Relaxed surfaces of TaRe (Cmmm)

Miller indices refer to the conventional cell with roughly a = 3.2 Å, b = 4.6 Å, c = 4.4 Å. A slab's termination, or an adsorbate's site, needn't be the most stable one. Unless it was free, the lattice is the bulk crystal's, which may come from another functional.

A (111) slab (7 Re and 7 Ta atoms), relaxed in r2SCAN:
14
Lattice="2.7836 0 0 0.9674 5.1534 0 0 0 28.4035" pbc="T T F"
Ta 0.98 1.348 7.442
Re 2.84 3.905 7.582
Ta 2.77 0.02 9.696
Re 1.877 2.577 9.678
Ta 2.785 3.834 11.947
Re 0.903 1.258 11.956
Ta 1.816 2.509 14.202
Re 3.692 5.086 14.202
Re 2.73 3.761 16.447
Ta 0.847 1.185 16.457
Re 1.755 2.442 18.725
Ta 3.646 4.999 18.708
Re 0.793 1.114 20.822
Ta 2.652 3.671 20.961

A (113) slab (12 Re and 12 Ta atoms), relaxed in r2SCAN:
24
Lattice="2.7836 0 0 0.1186 9.0033 0 0 0 29.0703" pbc="T T F"
Ta 0.13 0.144 7.598
Re 0.092 4.384 7.659
Ta 1.891 6.716 8.641
Re 1.952 2.277 8.752
Ta 0.932 4.499 10.047
Re 0.996 8.939 10.014
Ta 2.778 2.183 11.305
Re 2.82 6.716 11.283
Re 1.867 4.417 12.628
Ta 1.934 8.934 12.631
Re 0.93 2.164 13.896
Ta 0.969 6.65 13.875
Ta 2.782 4.393 15.196
Re 2.821 8.878 15.174
Ta 1.817 2.109 16.439
Re 1.884 6.625 16.443
Re 0.931 4.326 17.787
Ta 0.973 8.86 17.765
Ta 2.819 6.543 19.023
Re 2.755 2.103 19.056
Re 1.799 8.765 20.318
Ta 1.86 4.327 20.43
Re 0.875 6.659 21.411
Ta 0.719 1.895 21.472

A (010) slab (7 Re and 7 Ta atoms), relaxed in r2SCAN:
14
Lattice="3.1798 0 0 0 4.4435 0 0 0 28.6094" pbc="T T F"
Ta 0 0 7.343
Re 1.59 2.222 7.64
Ta 1.59 0 9.729
Re 0 2.222 9.714
Ta 0 0 12.02
Re 1.59 2.222 12.037
Ta 1.59 0 14.305
Re 0 2.222 14.305
Ta 0 0 16.589
Re 1.59 2.222 16.573
Ta 1.59 0 18.88
Re 0 2.222 18.895
Re 1.59 2.222 20.969
Ta 0 0 21.267

A (131) slab (12 Re and 12 Ta atoms), relaxed in r2SCAN:
24
Lattice="5.2434 0 0 -2.442 4.6913 0 0 0 29.3373" pbc="T T F"
Ta -0.899 2.661 7.492
Re 2.728 0.37 7.756
Re 1.407 2.366 8.746
Ta 2.758 4.681 8.665
Ta 3.814 1.998 10.078
Re -0.09 4.324 10.087
Re 0.904 1.567 11.353
Ta 2.277 3.923 11.376
Ta 3.268 1.192 12.703
Re -0.602 3.537 12.747
Re 0.378 0.787 14.014
Ta 1.75 3.13 13.998
Ta 2.763 0.437 15.339
Re -1.109 2.781 15.324
Re 5.115 0.031 16.591
Ta 1.245 2.376 16.634
Re 3.609 2.001 17.984
Ta -0.206 4.335 17.962
Ta 0.698 1.57 19.259
Re 2.16 3.935 19.25
Re 3.106 1.202 20.592
Ta -0.687 3.578 20.673
Re 1.785 3.198 21.581
Ta 0.168 0.907 21.846

A (223) slab (30 Re and 30 Ta atoms), relaxed in r2SCAN:
60
Lattice="2.7836 0 0 0.2373 23.6892 0 0 0 29.5879" pbc="T T F"
Ta 0.139 0.259 7.569
Re 1.979 2.639 8.088
Re 2.014 14.391 8.196
Ta 1 5.14 8.44
Ta 1.139 16.929 8.451
Re 0.08 7.589 9.048
Re 2.943 19.389 9.041
Ta 1.987 21.929 9.279
Ta 1.963 10.175 9.4
Re 0.911 0.808 9.911
Re 1.055 12.667 9.865
Ta 2.798 3.371 10.414
Ta 2.877 15.215 10.414
Re 1.886 5.889 10.873
Re 1.995 17.721 10.865
Ta 0.955 8.415 11.361
Ta 1.056 20.273 11.354
Re 2.813 10.92 11.817
Re 2.932 22.781 11.804
Ta 1.92 13.436 12.324
Ta 1.83 1.626 12.378
Re 0.926 4.161 12.862
Re 1.025 15.986 12.873
Ta 2.791 6.686 13.337
Ta 2.906 18.524 13.326
Re 1.878 9.208 13.808
Re 1.988 21.046 13.811
Ta 0.962 11.735 14.296
Ta 1.087 23.56 14.286
Re 2.715 2.41 14.8
Re 2.852 14.26 14.788
Ta 1.822 4.935 15.292
Ta 1.934 16.799 15.302
Re 0.905 7.462 15.78
Re 1.033 19.313 15.777
Ta 2.776 9.984 16.251
Ta 2.898 21.835 16.262
Re 1.759 0.684 16.715
Re 1.858 12.509 16.726
Ta 0.954 15.044 17.21
Ta 0.864 3.234 17.264
Re 2.754 5.75 17.771
Re 2.873 17.578 17.784
Ta 1.828 8.255 18.227
Ta 1.965 20.086 18.234
Re 0.898 10.781 18.715
Re 1.026 22.638 18.723
Ta 2.69 1.455 19.174
Ta 2.77 13.299 19.174
Re 1.728 4.003 19.723
Re 1.872 15.862 19.677
Ta 0.821 6.495 20.188
Ta 1.034 18.431 20.309
Re 2.704 9.081 20.54
Re 2.861 20.97 20.547
Ta 1.784 11.53 21.148
Ta 1.882 23.43 21.137
Re 0.77 2.279 21.392
Re 0.804 14.031 21.5
Ta 2.644 16.411 22.019

A (001) slab (4 Re and 4 Ta atoms), relaxed in r2SCAN with the first 4 atoms held:
8
Lattice="2.7836 0 0 -0.9674 2.6101 0 0 0 30.4524" pbc="T T F"
Re 0.908 1.305 11.894
Ta 0 0 14.115
Re 0.908 1.305 16.337
Ta 0 0 18.559
Re 0.908 1.305 7.547
Ta 0 0 9.652
Re 0.908 1.305 20.793
Ta 0 0 22.946

A (114) slab (30 Re and 30 Ta atoms), relaxed in r2SCAN:
60
Lattice="2.7836 0 0 -0.6115 22.6935 0 0 0 30.2324" pbc="T T F"
Re 1.957 0.151 7.668
Ta 2.072 4.907 8.123
Ta 0.345 16.287 8.125
Re 0.352 20.596 8.635
Re 2.03 9.11 8.663
Ta 0.948 2.374 8.886
Ta 2.057 13.795 8.991
Re 1.106 6.902 9.514
Re 2.155 18.294 9.492
Ta 1.023 11.329 9.901
Ta 0.002 0.011 10.03
Re 0.039 4.44 10.5
Re 1.138 15.82 10.495
Ta 0.087 8.967 11.048
Ta 1.197 20.308 11.067
Re 1.851 2.091 11.515
Re 0.134 13.402 11.48
Ta 1.932 6.533 12.046
Ta 0.225 17.881 12.043
Re 1.967 11.03 12.532
Re 0.303 22.372 12.591
Ta 0.972 4.148 13.094
Ta 2.056 15.471 13.073
Re 1.032 8.61 13.609
Re 2.126 19.946 13.611
Ta -0.002 1.752 14.093
Ta 1.077 13.074 14.075
Re 0.077 6.221 14.625
Re 1.153 17.55 14.61
Ta 0.119 10.685 15.116
Ta 1.205 22.032 15.116
Re 1.868 3.82 15.622
Re 0.161 15.149 15.607
Ta 0.24 19.619 16.139
Ta 1.944 8.297 16.158
Re 0.895 1.425 16.622
Re 1.988 12.76 16.624
Ta 2.048 17.223 17.139
Ta 0.965 5.9 17.159
Re 2.107 21.692 17.641
Re 1.054 10.341 17.7
Ta 0.012 3.489 18.189
Ta 1.089 14.837 18.186
Re 1.169 19.279 18.717
Re 0.103 7.969 18.752
Ta 1.824 1.063 19.165
Ta 0.15 12.403 19.184
Re 1.883 5.55 19.737
Re 0.198 16.931 19.732
Ta 0.235 21.36 20.202
Ta 1.998 10.042 20.331
Re 0.866 3.076 20.741
Re 1.914 14.469 20.719
Ta 0.964 7.576 21.242
Ta 2.073 18.997 21.346
Re 2.669 0.775 21.597
Re 0.991 12.261 21.569
Ta -0.108 5.084 22.107
Ta 0.949 16.463 22.11
Re 1.064 21.219 22.564

A (223) slab (15 Re and 15 Ta atoms), relaxed in r2SCAN with the first 12 atoms held:
30
Lattice="2.7836 0 0 0.1186 11.8446 0 0 0 29.0983" pbc="T T F"
Re 2.843 10.923 11.856
Ta 1.816 1.608 12.346
Re 0.908 4.138 12.836
Ta 2.784 6.668 13.325
Re 1.876 9.198 13.815
Ta 0.967 11.728 14.304
Re 2.724 2.413 14.794
Ta 1.816 4.943 15.284
Re 0.908 7.472 15.773
Ta 2.784 10.002 16.263
Re 1.757 0.687 16.752
Ta 0.849 3.217 17.242
Ta 0.133 0.211 7.569
Re 1.966 2.596 8.077
Ta 0.989 5.095 8.414
Re 2.842 7.536 9.046
Ta 1.879 10.074 9.311
Re 0.912 0.786 9.905
Ta 2.789 3.352 10.395
Re 1.879 5.87 10.859
Ta 0.952 8.411 11.363
Re 2.748 5.745 17.766
Ta 1.837 8.254 18.223
Re 0.904 10.793 18.732
Ta 2.686 1.454 19.191
Re 1.726 4.003 19.714
Ta 0.821 6.494 20.184
Re 2.718 9.086 20.54
Ta 1.764 11.561 21.139
Re 0.768 2.279 21.398

A (115) slab (15 Re and 15 Ta atoms), relaxed in r2SCAN with the first 12 atoms held:
30
Lattice="2.7836 0 0 -0.7302 13.7863 0 0 0 27.5192" pbc="T T F"
Ta 0 1.432 11.656
Re 1.027 8.325 11.656
Re 0.059 5.855 12.498
Ta 1.086 12.748 12.498
Re 1.876 3.384 13.339
Ta 0.119 10.277 13.339
Re 0.908 0.913 14.18
Ta 1.935 7.806 14.18
Ta 0.967 5.335 15.022
Re 1.994 12.228 15.022
Ta 0 2.864 15.863
Re 1.027 9.758 15.863
Ta 0.115 0.099 7.628
Ta 1.094 11.364 8.323
Re 0.096 4.274 8.475
Re 1.955 2 9.155
Ta 0.146 8.886 9.177
Ta 1.911 6.372 9.917
Re 0.191 13.256 9.968
Ta 0.946 3.926 10.838
Re 2.004 10.8 10.793
Ta 1.801 0.41 16.689
Re 0.08 7.305 16.73
Ta 0.11 11.716 17.531
Re 1.824 4.746 17.564
Re 0.9 2.35 18.287
Ta 1.954 9.26 18.479
Ta 0.846 6.673 19.065
Re 1.921 13.704 19.084
Re 0.973 11.4 19.869

A (311) slab (15 Re and 15 Ta atoms), relaxed in r2SCAN:
30
Lattice="5.2434 0 0 -1.7743 6.1221 0 0 0 28.9803" pbc="T T F"
Ta 3.067 4.264 7.56
Re 3.682 1.104 7.702
Ta 1.457 2.135 8.373
Re 0.7 5.197 8.482
Re -0.886 3.08 9.447
Ta 0.034 0.009 9.453
Re 2.862 0.929 10.465
Ta 2.004 3.976 10.46
Ta 0.505 1.852 11.461
Re -0.376 4.913 11.494
Re 3.38 2.776 12.482
Ta 2.505 5.844 12.479
Re 1.914 0.651 13.476
Ta 1.026 3.705 13.482
Ta -0.451 1.575 14.49
Re -1.338 4.636 14.49
Re 2.428 2.499 15.504
Ta 1.542 5.567 15.498
Re 0.962 0.374 16.499
Ta 0.063 3.428 16.501
Ta 3.837 1.298 17.519
Re 2.944 4.359 17.487
Re 1.48 2.22 18.515
Ta 0.564 5.296 18.52
Re -0.016 0.069 19.533
Ta 4.309 3.141 19.527
Re 1.868 4.075 20.498
Ta 2.886 1.015 20.607
Re 0.66 2.046 21.279
Ta -0.499 5.008 21.42

A (135) slab (15 Re and 15 Ta atoms), relaxed in r2SCAN:
30
Lattice="5.2888 0 0 1.5275 8.1809 0 0 0 25.3466" pbc="T T F"
Ta 0.082 0.324 7.594
Re 3.319 3.874 7.675
Re 1.119 2.95 8.318
Ta 4.439 7.174 8.258
Ta 1.971 5.897 8.833
Re 3.836 1.815 8.955
Ta 4.817 4.712 9.612
Re 1.433 0.645 9.704
Re 5.826 7.619 10.423
Ta 2.384 3.592 10.489
Re 3.383 6.494 11.148
Ta 5.274 2.419 11.214
Ta 2.879 1.252 11.948
Re 6.254 5.371 11.896
Ta 0.447 0.107 12.673
Re 3.855 4.197 12.673
Ta 4.83 7.142 13.399
Re 1.456 3.023 13.451
Ta 2.436 5.975 14.132
Re 4.327 1.9 14.198
Re 1.884 0.775 14.924
Ta 5.326 4.802 14.857
Re 6.277 7.75 15.642
Ta 2.893 3.682 15.734
Re 3.873 6.58 16.391
Ta 5.739 2.497 16.513
Re 1.303 5.444 17.029
Ta 3.271 1.22 17.089
Re 4.391 4.52 17.672
Ta 2.339 8.071 17.753

A (112) slab (18 Re and 18 Ta atoms), relaxed in r2SCAN:
36
Lattice="2.7836 0 0 1.0861 13.7107 0 0 0 30.1266" pbc="T T F"
Ta 0.129 0.22 7.596
Re 1.983 2.499 8.447
Re 1.054 9.206 8.517
Ta 0.998 4.948 9.149
Ta 2.864 11.703 9.055
Re 0.911 0.448 9.992
Re 2.868 7.321 9.972
Ta 1.894 9.767 10.829
Ta 2.788 2.906 10.851
Re 0.987 12.188 11.638
Re 1.851 5.327 11.661
Ta 1.817 0.903 12.547
Ta 0.955 7.748 12.515
Re 0.918 3.339 13.394
Re 2.847 10.189 13.38
Ta 2.784 5.767 14.225
Ta 1.938 12.617 14.205
Re 2.724 1.339 15.063
Re 1.876 8.194 15.063
Ta 1.813 3.772 15.921
Ta 0.967 10.622 15.901
Re 0.904 6.2 16.746
Re 2.833 13.05 16.733
Ta 0.848 1.775 17.579
Ta 2.796 8.64 17.612
Re 2.764 4.201 18.489
Re 1.9 11.062 18.466
Ta 1.857 6.621 19.298
Ta 3.747 13.483 19.275
Re 1.754 2.231 20.134
Re 0.883 9.068 20.155
Ta 2.753 11.441 20.978
Ta 0.887 4.685 21.072
Re 2.697 7.183 21.61
Re 0.682 0.179 21.679
Ta 2.536 2.458 22.53

A (114) slab (15 Re and 15 Ta atoms), relaxed in r2SCAN with the first 12 atoms held:
30
Lattice="2.7836 0 0 1.0861 11.3467 0 0 0 29.7213" pbc="T T F"
Ta 1.935 6.543 12.05
Re 1.994 11.016 12.561
Ta 0.967 4.142 13.072
Re 1.027 8.614 13.583
Ta 2.784 1.74 14.094
Re 2.843 6.213 14.605
Ta 2.902 10.685 15.116
Re 1.876 3.811 15.627
Ta 1.935 8.284 16.138
Re 0.908 1.409 16.649
Ta 0.967 5.882 17.161
Re 1.027 10.355 17.672
Re 1.944 0.153 7.65
Ta 2.054 4.924 8.108
Re 2.04 9.242 8.613
Ta 0.937 2.388 8.873
Re 1.07 6.935 9.481
Ta 2.776 0.009 10.007
Re 2.813 4.459 10.483
Ta 2.891 8.956 11.043
Re 1.844 2.091 11.499
Ta 2.789 3.482 18.185
Re 2.872 7.97 18.731
Ta 1.841 1.05 19.19
Re 1.87 5.562 19.728
Ta 1.984 10.037 20.312
Re 0.828 3.106 20.721
Ta 0.949 7.591 21.227
Re 2.68 0.895 21.571
Ta 2.659 5.104 22.101

A (101) slab (12 Re and 12 Ta atoms), relaxed in r2SCAN:
24
Lattice="4.5698 0 0 0 5.4641 0 0 0 29.1226" pbc="T T F"
Ta 0 2.011 7.535
Re 0 4.664 7.699
Ta 2.285 0.942 8.693
Re 2.285 3.678 8.694
Ta 0 0.018 10.044
Re 0 2.721 10.032
Re 2.285 1.804 11.301
Ta 2.285 4.526 11.311
Ta 0 3.623 12.633
Re 0 0.886 12.651
Ta 2.285 2.698 13.918
Re 2.285 5.428 13.904
Ta 0 1.754 15.205
Re 0 4.487 15.218
Ta 2.285 0.829 16.49
Re 2.285 3.565 16.471
Re 0 2.647 17.822
Ta 0 5.389 17.811
Re 2.285 1.731 19.091
Ta 2.285 4.433 19.079
Re 0 0.774 20.429
Ta 0 3.51 20.429
Re 2.285 5.252 21.424
Ta 2.285 2.44 21.587

A (115) slab (15 Re and 15 Ta atoms), relaxed in r2SCAN:
30
Lattice="2.7836 0 0 -0.7302 13.7863 0 0 0 26.6779" pbc="T T F"
Ta 0.099 0.11 7.616
Re 1.093 6.686 7.651
Ta 1.085 11.351 8.312
Re 0.102 4.384 8.446
Ta 0.071 8.815 9.029
Re 1.909 2.021 9.126
Ta 1.929 6.381 10.005
Re 0.176 13.258 9.95
Re 1.957 10.773 10.763
Ta 0.953 3.914 10.852
Ta -0.013 1.418 11.633
Re 1.005 8.351 11.642
Re 0.062 5.867 12.532
Ta 1.089 12.721 12.492
Re 1.876 3.384 13.339
Ta 0.119 10.277 13.339
Re 0.905 0.9 14.146
Ta 1.932 7.833 14.186
Ta 0.981 5.35 15.045
Re 2.016 12.203 15.036
Ta 0.014 2.854 15.826
Re 1.064 9.781 15.915
Ta 1.822 0.386 16.673
Re 0.061 7.296 16.728
Re 1.842 4.746 17.552
Ta 0.167 11.739 17.649
Re 0.866 2.383 18.231
Ta 1.936 9.203 18.366
Re 2.658 0.082 19.027
Ta 0.868 6.657 19.062

A (110) slab (6 Re and 6 Ta atoms), relaxed in r2SCAN with the first 4 atoms held:
12
Lattice="2.7836 0 0 0 4.4435 0 0 0 29.2556" pbc="T T F"
Ta 0.849 0 12.67
Re 1.757 2.222 13.975
Ta 2.665 0 15.28
Re 0.789 2.222 16.585
Ta 2.707 0 7.546
Re 0.865 2.222 8.755
Ta 1.806 0 10.062
Re 2.727 2.222 11.364
Ta 1.692 0 17.918
Re 2.573 2.222 19.218
Ta 0.749 0 20.589
Re 1.784 2.222 21.572
